Relaxed surfaces of BaRb2Nb2O7 (Fmm2)

Miller indices refer to the conventional cell with roughly a = 22.6 Å, b = 5.7 Å, c = 5.7 Å. A slab's termination, or an adsorbate's site, needn't be the most stable one. Unless it was free, the lattice is the bulk crystal's, which may come from another functional.

A (100) slab (1 Ba, 2 Nb, 7 O and 2 Rb atoms), relaxed in r2SCAN:
12
Lattice="4.0648 0 0 -0.0056 4.0648 0 0 0 24.5596" pbc="T T F"
Rb 4.061 0.004 7.96
O 2.067 1.995 8.3
Nb 1.984 2.078 10.128
O 0.046 1.99 10.281
O 2.07 4.016 10.281
Ba 4.057 0.008 12.28
O 2.078 1.984 12.28
O 0.046 1.99 14.279
O 2.07 4.016 14.279
Nb 1.984 2.078 14.432
O 2.067 1.995 16.259
Rb 4.061 0.004 16.6
